Relaxed point defects in W3O8Zn3 (P63mc)

Each is one defect in a periodic cell, named by the atoms that it adds and removes. Nearby atoms may have rearranged, and its site needn't be the most stable one. Unless it was free, the lattice is the bulk crystal's, which may come from another functional.

One O vacancy (O95W36Zn36, charge +1, atomic moments summing to 0.6 μB), loosely relaxed in r2SCAN:
167
Lattice="8.6333 4.9844 0 0 9.9688 0 0 0 25.4891" pbc="T T T"
Zn 0.06 3.286 0.328
Zn 2.939 8.271 0.324
Zn 5.816 13.257 0.326
O 1.51 2.45 1.355
O 0.059 4.958 1.393
O 5.813 4.956 1.396
O 1.492 7.438 1.395
O 4.383 7.437 1.361
O 7.245 7.435 1.394
O 2.943 9.938 1.397
O 4.373 12.419 1.397
O 7.261 12.421 1.36
O 2.936 4.95 1.461
O 0.059 9.931 1.463
O 5.813 9.935 1.464
W 2.931 3.082 2.574
W 1.313 5.888 2.58
W 4.548 5.889 2.576
W 7.069 5.884 2.58
W 0.051 8.066 2.577
W 5.807 8.07 2.576
W 1.674 10.871 2.573
W 4.192 10.87 2.584
W 7.426 10.873 2.576
O 0.056 1.513 3.702
O 1.594 4.178 3.701
O 4.272 4.178 3.719
O 2.932 6.503 3.713
O 1.393 9.162 3.718
O 4.467 9.16 3.717
O 7.146 9.164 3.712
O 5.811 11.486 3.718
O 7.343 14.144 3.713
O 0.046 6.613 4.016
O 5.805 6.619 4.014
O 2.924 11.602 4.015
Zn 0.059 3.288 4.55
Zn 2.933 8.274 4.592
Zn 5.811 13.259 4.593
Zn 2.95 4.955 5.3
Zn 0.062 9.919 5.3
Zn 5.784 9.951 5.315
O 2.904 3.278 6.403
O 1.453 5.82 6.364
O 4.38 5.834 6.4
O 7.196 5.796 6.363
O 0.014 8.24 6.399
O 5.814 8.288 6.446
O 1.49 10.795 6.403
O 4.311 10.8 6.397
O 7.239 10.757 6.445
O 0.05 3.291 6.496
O 2.925 8.294 6.541
O 5.788 13.255 6.541
W 1.63 2.378 7.608
W 5.776 5.135 7.627
W 0.091 5.158 7.573
W 7.088 7.306 7.572
W 1.318 7.381 7.625
W 4.522 7.365 7.648
W 2.909 10.135 7.626
W 4.186 12.347 7.625
W 7.392 12.337 7.648
O 0.001 1.751 8.69
O 1.359 4.103 8.689
O 4.376 4.12 8.67
O 2.914 6.679 8.658
O 1.497 9.099 8.67
O 4.302 9.106 8.691
O 5.773 11.656 8.69
O 7.183 14.072 8.659
O 0.083 6.587 9.093
O 5.848 6.6 9.093
O 2.897 11.616 9.093
Zn 2.895 4.977 9.718
Zn 0.017 9.952 9.72
Zn 5.518 10.104 9.874
Zn 0.495 6.316 10.921
Zn 6.295 6.386 10.922
Zn 2.9 11.64 10.948
Zn 2.657 5.047 12.217
Zn 8.483 5.113 12.221
Zn 5.599 10.057 12.273
Zn 5.715 6.674 13.115
Zn 8.587 11.655 13.114
Zn 2.823 1.694 13.171
O 1.367 2.534 14.136
O 4.295 2.523 14.135
O 5.708 4.994 14.135
O 1.408 7.514 14.135
O 4.261 7.512 14.113
O 2.84 9.973 14.134
O 7.135 12.493 14.114
O 2.823 5.007 14.205
O 8.587 5.019 14.209
O 7.161 7.518 14.151
O 5.713 9.995 14.224
O 8.582 9.98 14.151
W 4.453 4.076 15.337
W 6.975 4.076 15.332
W 2.836 6.873 15.33
W 1.573 9.061 15.336
W 4.101 9.056 15.341
W 5.719 11.862 15.343
W 1.214 4.08 15.35
W 8.585 6.878 15.351
W 7.33 9.061 15.355
O 4.183 5.786 16.445
O 8.593 13.423 16.447
O 1.308 0.802 16.451
O 2.838 3.454 16.452
O 1.492 5.792 16.46
O 7.242 5.782 16.46
O 5.71 8.438 16.461
O 4.364 10.773 16.453
O 7.059 10.776 16.462
O 5.719 3.352 16.771
O 2.837 8.325 16.766
O 8.592 8.332 16.788
Zn 2.832 1.688 17.355
Zn 5.706 6.668 17.355
Zn 8.59 11.662 17.356
Zn 2.847 5.004 18.125
Zn 8.601 5.003 18.125
Zn 5.727 9.986 18.127
O 4.328 4.149 19.14
O 1.45 9.133 19.14
O 7.206 9.134 19.145
O 1.384 4.144 19.156
O 7.139 4.142 19.152
O 2.862 6.702 19.152
O 8.616 6.701 19.155
O 4.261 9.128 19.153
O 5.738 11.684 19.154
O 2.849 1.679 19.283
O 5.728 6.663 19.284
O 8.606 11.648 19.284
W 1.256 2.599 20.4
W 4.455 2.6 20.375
W 5.733 4.813 20.375
W 1.578 7.585 20.375
W 4.135 7.584 20.4
W 7.332 7.584 20.377
W 2.855 9.797 20.375
W 8.611 9.799 20.378
W 7.012 12.568 20.401
O 1.467 0.868 21.426
O 2.86 3.281 21.426
O 1.371 5.858 21.428
O 4.345 5.853 21.424
O 7.125 5.856 21.428
O 5.737 8.265 21.43
O 4.247 10.841 21.426
O 7.223 10.839 21.431
O 8.616 13.251 21.426
O 5.706 3.353 21.863
O 2.83 8.337 21.862
O 8.585 8.337 21.864
Zn 2.846 5.004 22.434
Zn 8.6 5.004 22.435
Zn 5.722 9.989 22.435
Zn 5.194 3.644 23.648
Zn 2.319 8.629 23.646
Zn 8.072 8.627 23.648
Zn 3.058 4.883 24.926
Zn 0.185 9.86 24.931
Zn 5.932 9.868 24.929

One interstitial Zn atom (O96W36Zn37, charge -2), loosely relaxed in r2SCAN:
169
Lattice="8.6333 4.9844 0 0 9.9688 0 0 0 25.4891" pbc="T T T"
Zn 0.057 3.241 0.359
Zn 2.933 8.222 0.357
Zn 5.812 13.21 0.361
O 1.519 2.398 1.355
O 0.071 4.918 1.4
O 5.824 4.921 1.397
O 1.491 7.38 1.401
O 4.399 7.387 1.354
O 7.247 7.386 1.401
O 2.943 9.9 1.397
O 4.365 12.365 1.397
O 7.278 12.368 1.354
O 2.941 4.904 1.471
O 0.064 9.889 1.468
O 5.819 9.891 1.467
W 2.932 3.037 2.592
W 1.325 5.835 2.609
W 4.552 5.844 2.591
W 7.08 5.839 2.602
W 0.058 8.022 2.592
W 5.812 8.026 2.591
W 1.674 10.824 2.592
W 4.198 10.819 2.602
W 7.433 10.825 2.591
O 0.065 1.485 3.703
O 1.581 4.115 3.699
O 4.287 4.126 3.708
O 2.943 6.474 3.7
O 1.41 9.11 3.721
O 4.462 9.102 3.7
O 7.166 9.11 3.72
O 5.818 11.449 3.688
O 7.342 14.091 3.689
O 0.05 6.572 4.029
O 5.81 6.575 4.027
O 2.929 11.553 4.028
Zn 5.826 13.202 4.611
Zn 0.066 3.234 4.664
Zn 2.947 8.226 4.661
Zn 2.998 4.872 5.441
Zn 5.881 9.834 5.437
Zn 0.144 9.873 5.438
O 2.986 3.148 6.385
O 1.517 5.728 6.407
O 4.488 5.747 6.385
O 7.304 5.75 6.412
O 0.125 8.156 6.414
O 4.392 10.677 6.407
O 7.356 10.707 6.419
O 5.889 8.156 6.459
O 1.602 10.7 6.466
O 5.904 13.163 6.518
O 0.112 3.216 6.582
O 2.993 8.207 6.578
W 5.894 5.065 7.615
W 4.281 12.237 7.613
W 1.742 2.292 7.682
W 0.119 5.062 7.665
W 1.396 7.277 7.657
W 4.609 7.256 7.679
W 7.158 7.263 7.706
W 3.015 10.045 7.708
W 7.476 12.26 7.659
O 4.469 4.024 8.565
O 0.135 1.601 8.708
O 1.525 4.034 8.686
O 2.989 6.57 8.675
O 1.593 8.995 8.714
O 4.406 8.994 8.706
O 7.36 9.016 8.71
O 5.881 11.581 8.688
O 7.267 13.975 8.689
O 0.135 6.533 9.148
O 5.846 6.453 9.147
O 3.06 11.589 9.151
Zn 3.011 4.856 9.696
Zn 0.124 9.889 9.75
Zn 5.868 9.834 9.765
Zn 0.905 6.334 10.934
Zn 3.98 2.723 11.045
Zn 5.29 5.058 11.085
Zn 6.627 12.814 11.321
Zn 2.838 5.301 12.149
Zn 8.315 4.826 12.17
Zn 5.639 10.317 12.156
Zn 2.822 1.767 12.913
Zn 5.554 6.654 12.904
Zn 8.4 11.781 12.94
O 1.312 2.573 14.043
O 7.036 7.562 14.036
O 1.286 7.574 14.1
O 4.187 7.576 14.083
O 2.735 10.072 14.068
O 8.483 10.072 14.055
O 4.179 2.578 14.21
O 8.468 5.044 14.201
O 2.772 5.083 14.199
O 5.638 5.089 14.211
O 5.616 10.104 14.205
O 7.071 12.548 14.212
W 1.121 4.138 15.234
W 8.487 6.943 15.231
W 7.232 9.124 15.243
W 2.744 6.955 15.276
W 1.482 9.132 15.276
W 3.997 9.142 15.266
W 4.365 4.148 15.358
W 6.879 4.139 15.38
W 5.619 11.937 15.376
O 1.209 0.885 16.399
O 1.395 5.846 16.396
O 5.623 8.507 16.4
O 2.709 3.542 16.456
O 4.063 5.873 16.479
O 7.188 5.875 16.469
O 4.278 10.809 16.483
O 6.974 10.797 16.467
O 8.532 13.506 16.487
O 2.749 8.416 16.71
O 8.495 8.39 16.668
O 5.61 3.422 16.82
Zn 2.729 1.754 17.301
Zn 5.63 6.757 17.303
Zn 8.516 11.703 17.302
Zn 2.767 5.061 18.033
Zn 8.547 5.074 18.036
Zn 5.659 10.033 18.035
O 1.324 4.206 19.148
O 4.252 4.213 19.143
O 2.795 6.749 19.145
O 8.56 6.752 19.148
O 1.384 9.201 19.139
O 7.135 9.191 19.137
O 7.089 4.208 19.152
O 4.21 9.185 19.15
O 5.679 11.73 19.15
O 2.792 1.734 19.267
O 5.67 6.719 19.267
O 8.549 11.701 19.266
W 1.201 2.654 20.383
W 4.4 2.66 20.357
W 5.671 4.865 20.36
W 1.52 7.644 20.357
W 4.075 7.636 20.381
W 7.276 7.643 20.36
W 2.795 9.851 20.362
W 8.547 9.85 20.362
W 6.955 12.622 20.38
O 1.413 0.928 21.424
O 2.802 3.332 21.423
O 1.312 5.912 21.423
O 4.289 5.912 21.423
O 7.068 5.912 21.425
O 5.679 8.314 21.424
O 4.19 10.898 21.426
O 7.167 10.896 21.423
O 8.558 13.3 21.421
O 5.656 3.405 21.851
O 2.775 8.389 21.853
O 8.532 8.39 21.854
Zn 2.799 5.051 22.429
Zn 8.554 5.05 22.429
Zn 5.676 10.034 22.428
Zn 5.198 3.61 23.664
Zn 2.309 8.589 23.664
Zn 8.066 8.596 23.665
Zn 5.939 9.857 24.949
Zn 3.062 4.874 24.951
Zn 0.179 9.86 24.95

One interstitial Zn atom (O96W36Zn37, charge -1, atomic moments summing to 0.6 μB), loosely relaxed in r2SCAN:
169
Lattice="8.6333 4.9844 0 0 9.9688 0 0 0 25.4891" pbc="T T T"
Zn 0.049 3.266 0.372
Zn 2.924 8.246 0.371
Zn 5.804 13.233 0.373
O 1.503 2.418 1.39
O 0.062 4.932 1.429
O 5.814 4.935 1.426
O 1.486 7.4 1.426
O 4.383 7.407 1.39
O 7.242 7.403 1.426
O 2.934 9.915 1.426
O 4.361 12.384 1.422
O 7.264 12.387 1.386
O 2.935 4.919 1.494
O 0.057 9.904 1.491
O 5.813 9.904 1.491
W 2.926 3.053 2.612
W 1.317 5.854 2.627
W 4.545 5.86 2.613
W 7.073 5.854 2.623
W 0.049 8.039 2.612
W 5.806 8.041 2.612
W 1.666 10.84 2.613
W 4.192 10.837 2.622
W 7.424 10.842 2.613
O 0.056 1.492 3.74
O 1.579 4.136 3.733
O 4.277 4.143 3.739
O 2.935 6.484 3.734
O 1.4 9.128 3.747
O 4.463 9.124 3.737
O 7.156 9.127 3.747
O 5.81 11.462 3.723
O 7.337 14.108 3.723
O 0.044 6.588 4.053
O 5.803 6.588 4.051
O 2.923 11.57 4.051
Zn 5.818 13.22 4.635
Zn 0.057 3.253 4.672
Zn 2.938 8.247 4.67
Zn 2.976 4.893 5.425
Zn 5.853 9.844 5.433
Zn 0.12 9.897 5.434
O 2.971 3.183 6.436
O 1.498 5.742 6.428
O 4.455 5.746 6.438
O 0.094 8.182 6.44
O 4.381 10.702 6.448
O 7.32 10.722 6.44
O 7.277 5.75 6.455
O 5.863 8.167 6.49
O 1.58 10.72 6.491
O 0.085 3.22 6.6
O 2.976 8.227 6.598
O 5.872 13.186 6.555
W 4.255 12.259 7.646
W 1.716 2.307 7.707
W 0.092 5.079 7.672
W 5.865 5.079 7.652
W 1.368 7.293 7.666
W 4.582 7.274 7.706
W 7.134 7.273 7.732
W 2.994 10.064 7.73
W 7.452 12.274 7.674
O 0.111 1.617 8.735
O 1.488 4.047 8.707
O 4.456 4.032 8.68
O 2.96 6.6 8.702
O 1.577 9.009 8.729
O 4.378 9.008 8.735
O 7.338 9.027 8.729
O 5.861 11.608 8.732
O 7.234 13.98 8.74
O 0.113 6.543 9.156
O 5.822 6.47 9.19
O 3.035 11.601 9.188
Zn 2.945 4.904 9.709
Zn 5.844 9.849 9.761
Zn 0.119 9.896 9.754
Zn 0.843 6.215 10.935
Zn 3.967 2.612 10.96
Zn 5.407 5.213 10.985
Zn 6.632 12.818 11.185
Zn 8.301 4.869 12.172
Zn 2.818 5.089 12.157
Zn 5.659 10.323 12.165
Zn 2.819 1.774 12.927
Zn 5.624 6.656 12.926
Zn 8.438 11.754 12.948
O 1.321 2.57 14.023
O 4.199 7.563 14.03
O 7.066 7.553 14.025
O 2.757 10.057 14.029
O 1.306 7.564 14.065
O 8.502 10.058 14.054
O 4.214 2.567 14.163
O 8.487 5.037 14.178
O 2.788 5.054 14.161
O 5.654 5.059 14.169
O 5.643 10.089 14.18
O 7.08 12.541 14.16
W 1.143 4.125 15.23
W 2.765 6.937 15.238
W 8.51 6.928 15.227
W 1.506 9.12 15.246
W 4.021 9.125 15.233
W 7.253 9.109 15.239
W 4.383 4.128 15.33
W 6.901 4.126 15.348
W 5.643 11.917 15.346
O 1.234 0.867 16.368
O 2.735 3.519 16.423
O 1.419 5.837 16.369
O 4.085 5.858 16.428
O 7.197 5.857 16.434
O 5.636 8.486 16.369
O 4.294 10.798 16.436
O 6.994 10.79 16.439
O 8.552 13.49 16.445
O 2.774 8.395 16.671
O 8.518 8.374 16.662
O 5.632 3.406 16.786
Zn 2.752 1.734 17.289
Zn 5.64 6.736 17.287
Zn 8.541 11.693 17.286
Zn 2.782 5.051 18.034
Zn 8.553 5.053 18.039
Zn 5.671 10.023 18.038
O 1.329 4.192 19.123
O 4.261 4.199 19.12
O 7.09 4.194 19.128
O 2.802 6.743 19.122
O 8.565 6.74 19.126
O 1.395 9.186 19.115
O 4.214 9.173 19.127
O 7.144 9.175 19.115
O 5.682 11.722 19.127
O 2.799 1.721 19.246
O 5.676 6.706 19.245
O 8.555 11.689 19.244
W 4.404 2.647 20.343
W 5.676 4.853 20.345
W 1.525 7.631 20.342
W 7.281 7.629 20.345
W 2.802 9.84 20.347
W 8.554 9.838 20.344
W 1.207 2.641 20.365
W 4.083 7.625 20.364
W 6.96 12.61 20.362
O 1.417 0.914 21.405
O 2.807 3.323 21.4
O 1.32 5.898 21.4
O 4.292 5.898 21.4
O 7.074 5.898 21.406
O 5.685 8.304 21.405
O 4.198 10.884 21.407
O 7.171 10.881 21.398
O 8.563 13.292 21.396
O 5.662 3.392 21.835
O 2.782 8.376 21.836
O 8.539 8.377 21.836
Zn 2.805 5.037 22.418
Zn 8.562 5.035 22.418
Zn 5.685 10.02 22.419
Zn 5.251 3.605 23.658
Zn 2.369 8.589 23.659
Zn 8.127 8.59 23.658
Zn 3.063 4.874 24.958
Zn 0.175 9.857 24.956
Zn 5.942 9.857 24.957

One interstitial W atom (O96W37Zn36, charge -2), loosely relaxed in r2SCAN:
169
Lattice="8.6333 4.9844 0 0 9.9688 0 0 0 25.4891" pbc="T T T"
Zn 0.073 3.236 0.357
Zn 2.948 8.218 0.356
Zn 5.825 13.204 0.36
O 1.533 2.408 1.382
O 0.091 4.917 1.411
O 5.843 4.92 1.412
O 1.511 7.384 1.419
O 4.412 7.397 1.384
O 7.267 7.389 1.421
O 2.966 9.901 1.411
O 4.382 12.371 1.417
O 7.293 12.376 1.376
O 2.962 4.907 1.492
O 0.084 9.892 1.491
O 5.839 9.889 1.49
W 2.95 3.041 2.613
W 1.342 5.837 2.621
W 4.573 5.846 2.611
W 7.097 5.84 2.62
W 0.078 8.025 2.61
W 5.834 8.025 2.613
W 1.697 10.825 2.609
W 4.219 10.821 2.618
W 7.452 10.826 2.607
O 1.61 4.127 3.745
O 4.299 4.133 3.747
O 2.96 6.471 3.739
O 1.434 9.111 3.748
O 7.189 9.108 3.747
O 5.838 11.447 3.725
O 7.372 14.098 3.727
O 0.083 1.475 3.752
O 4.499 9.114 3.756
O 0.07 6.573 4.046
O 2.952 11.553 4.049
O 5.831 6.571 4.051
Zn 5.847 13.214 4.609
Zn 0.091 3.244 4.668
Zn 2.969 8.229 4.668
Zn 3.011 4.903 5.401
Zn 5.878 9.835 5.388
Zn 0.181 9.927 5.393
O 2.998 3.187 6.436
O 1.552 5.752 6.433
O 4.491 5.775 6.437
O 0.173 8.203 6.406
O 7.371 10.704 6.405
O 7.34 5.725 6.489
O 5.932 8.179 6.488
O 1.639 10.713 6.498
O 4.464 10.721 6.487
O 5.905 13.205 6.534
O 0.151 3.215 6.607
O 3.04 8.238 6.607
W 4.275 12.304 7.645
W 7.527 12.269 7.584
W 1.753 2.288 7.732
W 0.141 5.074 7.669
W 5.872 5.104 7.651
W 1.433 7.312 7.669
W 4.653 7.308 7.723
W 7.192 7.267 7.736
W 3.059 10.078 7.744
O 1.534 4.054 8.697
O 4.478 4.061 8.663
O 3.012 6.617 8.696
O 1.634 9.013 8.723
O 7.4 9.033 8.716
O 0.157 1.558 8.777
O 4.486 9.055 8.771
O 5.954 11.711 8.787
O 7.219 13.908 8.794
O 5.888 6.504 9.161
O 0.134 6.566 9.151
O 3.09 11.602 9.177
Zn 3.005 4.911 9.738
Zn 0.166 9.794 9.808
Zn 5.995 9.902 9.808
W 6.976 12.564 10.506
Zn 0.984 6.194 10.992
Zn 4.269 2.609 11.154
Zn 5.555 4.772 11.277
Zn 3.009 4.979 12.163
Zn 5.822 10.871 12.238
Zn 7.903 14.393 12.252
Zn 2.757 1.796 12.861
Zn 5.539 6.635 12.858
Zn 8.272 11.788 12.875
O 1.259 2.569 14.004
O 1.227 7.557 14.037
O 4.14 7.57 14.006
O 6.983 7.562 14.011
O 2.68 10.079 14.023
O 8.442 10.077 14.024
O 4.168 2.573 14.187
O 2.742 5.05 14.159
O 8.393 5.016 14.169
O 5.601 5.054 14.203
O 5.589 10.135 14.166
O 7.048 12.53 14.282
W 1.076 4.13 15.203
W 2.7 6.945 15.209
W 8.437 6.939 15.196
W 1.43 9.117 15.219
W 3.952 9.135 15.203
W 7.192 9.126 15.211
W 4.32 4.132 15.359
W 6.833 4.142 15.403
W 5.565 11.922 15.396
O 1.161 0.872 16.349
O 1.361 5.841 16.348
O 5.571 8.5 16.344
O 2.656 3.526 16.429
O 4.015 5.878 16.438
O 7.14 5.883 16.45
O 4.216 10.79 16.451
O 6.931 10.779 16.474
O 8.504 13.507 16.481
O 2.708 8.401 16.642
O 8.451 8.382 16.635
O 5.55 3.418 16.837
Zn 2.666 1.736 17.279
Zn 5.574 6.766 17.28
Zn 8.498 11.695 17.279
Zn 2.746 5.064 18.02
Zn 8.515 5.066 18.027
Zn 5.631 10.035 18.029
O 1.297 4.211 19.127
O 4.225 4.219 19.133
O 7.055 4.213 19.135
O 2.768 6.756 19.125
O 8.532 6.753 19.131
O 1.363 9.206 19.122
O 4.182 9.189 19.132
O 7.109 9.188 19.123
O 5.645 11.735 19.135
O 2.759 1.739 19.248
O 5.638 6.725 19.248
O 8.518 11.706 19.247
W 4.368 2.661 20.348
W 1.491 7.646 20.344
W 7.246 7.64 20.348
W 8.523 9.858 20.348
W 1.169 2.66 20.369
W 5.645 4.874 20.352
W 4.046 7.642 20.369
W 2.77 9.859 20.352
W 6.921 12.63 20.365
O 1.382 0.933 21.409
O 2.769 3.341 21.407
O 1.285 5.917 21.407
O 4.257 5.918 21.408
O 7.039 5.916 21.419
O 5.65 8.323 21.408
O 4.161 10.902 21.418
O 7.136 10.9 21.4
O 8.528 13.31 21.399
O 5.624 3.409 21.84
O 2.745 8.393 21.839
O 8.502 8.396 21.84
Zn 2.77 5.06 22.428
Zn 8.528 5.057 22.428
Zn 5.651 10.044 22.427
Zn 5.194 3.577 23.669
Zn 2.31 8.561 23.667
Zn 8.066 8.561 23.667
Zn 3.059 4.879 24.953
Zn 0.186 9.864 24.954
Zn 5.935 9.863 24.952

One interstitial W atom (O96W37Zn36, charge -1, atomic moments summing to 0.9 μB), loosely relaxed in r2SCAN:
169
Lattice="8.6333 4.9844 0 0 9.9688 0 0 0 25.4891" pbc="T T T"
Zn 0.065 3.27 0.36
Zn 2.942 8.251 0.36
Zn 5.82 13.238 0.363
O 1.519 2.422 1.39
O 0.084 4.935 1.423
O 5.834 4.938 1.422
O 1.509 7.402 1.424
O 4.401 7.414 1.39
O 7.264 7.406 1.426
O 2.957 9.917 1.425
O 4.382 12.389 1.424
O 7.282 12.392 1.383
O 2.954 4.921 1.496
O 0.077 9.907 1.494
O 5.832 9.906 1.494
W 2.942 3.056 2.609
W 1.338 5.854 2.621
W 4.565 5.865 2.608
W 7.093 5.855 2.619
W 0.07 8.042 2.606
W 5.826 8.043 2.609
W 1.688 10.843 2.608
W 4.214 10.839 2.619
W 7.445 10.844 2.605
O 1.6 4.139 3.733
O 4.292 4.149 3.738
O 2.955 6.484 3.737
O 1.428 9.128 3.743
O 4.488 9.128 3.746
O 7.183 9.125 3.741
O 5.833 11.46 3.724
O 7.36 14.111 3.717
O 0.078 1.487 3.751
O 0.064 6.59 4.046
O 5.825 6.588 4.049
O 2.945 11.57 4.049
Zn 5.836 13.229 4.611
Zn 0.082 3.259 4.672
Zn 2.96 8.243 4.673
Zn 3.007 4.906 5.414
Zn 5.871 9.836 5.4
Zn 0.177 9.934 5.406
O 2.988 3.189 6.436
O 1.544 5.753 6.429
O 4.484 5.778 6.436
O 0.165 8.203 6.402
O 7.367 10.705 6.4
O 7.331 5.727 6.486
O 5.922 8.179 6.49
O 1.633 10.716 6.502
O 4.455 10.72 6.486
O 5.895 13.207 6.531
O 0.14 3.218 6.606
O 3.03 8.24 6.608
W 5.865 5.109 7.643
W 4.262 12.301 7.638
W 7.523 12.268 7.571
W 1.742 2.294 7.729
W 0.136 5.072 7.667
W 1.428 7.312 7.669
W 4.642 7.309 7.719
W 7.183 7.266 7.732
W 3.054 10.08 7.743
O 1.527 4.059 8.698
O 4.472 4.06 8.659
O 3.002 6.615 8.696
O 1.619 9.017 8.721
O 7.389 9.036 8.714
O 0.147 1.564 8.775
O 4.474 9.053 8.773
O 5.949 11.709 8.776
O 7.211 13.904 8.786
O 0.124 6.568 9.138
O 5.878 6.504 9.164
O 3.078 11.604 9.178
Zn 3.005 4.908 9.74
Zn 0.148 9.802 9.805
Zn 5.981 9.906 9.809
W 6.952 12.568 10.484
Zn 0.966 6.148 10.979
Zn 4.27 2.597 11.17
Zn 5.57 4.798 11.281
Zn 2.999 4.985 12.176
Zn 5.828 10.87 12.269
Zn 7.907 14.392 12.267
Zn 2.76 1.8 12.885
Zn 5.54 6.624 12.892
Zn 8.294 11.788 12.893
O 1.26 2.564 14.006
O 1.234 7.553 14.037
O 4.141 7.564 14.008
O 6.992 7.557 14.01
O 2.685 10.069 14.018
O 8.445 10.071 14.026
O 4.172 2.566 14.193
O 2.746 5.044 14.161
O 5.606 5.045 14.209
O 8.398 5.008 14.171
O 5.593 10.128 14.17
O 7.05 12.524 14.275
W 1.08 4.124 15.206
W 2.705 6.939 15.214
W 8.44 6.93 15.201
W 1.436 9.112 15.222
W 3.955 9.129 15.206
W 7.194 9.119 15.215
W 4.323 4.125 15.366
W 6.838 4.132 15.407
W 5.572 11.917 15.401
O 1.168 0.864 16.347
O 1.365 5.834 16.347
O 5.575 8.491 16.342
O 2.66 3.518 16.43
O 4.019 5.871 16.438
O 7.144 5.875 16.45
O 4.222 10.782 16.449
O 6.937 10.773 16.474
O 8.509 13.498 16.479
O 2.713 8.394 16.644
O 8.455 8.374 16.635
O 5.555 3.412 16.841
Zn 2.673 1.727 17.279
Zn 5.578 6.759 17.281
Zn 8.502 11.689 17.279
Zn 2.748 5.055 18.019
Zn 8.522 5.057 18.026
Zn 5.637 10.026 18.027
O 1.304 4.197 19.127
O 4.228 4.207 19.133
O 7.063 4.199 19.136
O 2.775 6.744 19.127
O 8.541 6.74 19.132
O 1.368 9.194 19.122
O 4.19 9.175 19.131
O 7.114 9.176 19.122
O 5.653 11.722 19.137
O 2.77 1.725 19.247
O 5.648 6.71 19.248
O 8.528 11.692 19.247
W 4.376 2.651 20.345
W 5.649 4.858 20.347
W 1.499 7.635 20.341
W 7.255 7.63 20.346
W 2.777 9.844 20.347
W 8.527 9.842 20.344
W 1.181 2.645 20.366
W 4.056 7.627 20.365
W 6.933 12.613 20.363
O 1.394 0.919 21.412
O 2.778 3.324 21.411
O 1.29 5.904 21.406
O 4.268 5.906 21.412
O 7.045 5.903 21.416
O 5.659 8.305 21.41
O 4.168 10.889 21.417
O 7.147 10.886 21.404
O 8.537 13.292 21.401
O 5.635 3.395 21.838
O 2.756 8.379 21.837
O 8.512 8.381 21.837
Zn 2.777 5.044 22.406
Zn 8.538 5.04 22.405
Zn 5.661 10.026 22.405
Zn 5.239 3.611 23.657
Zn 2.362 8.596 23.656
Zn 8.112 8.594 23.655
Zn 3.062 4.877 24.946
Zn 0.182 9.862 24.946
Zn 5.941 9.86 24.945
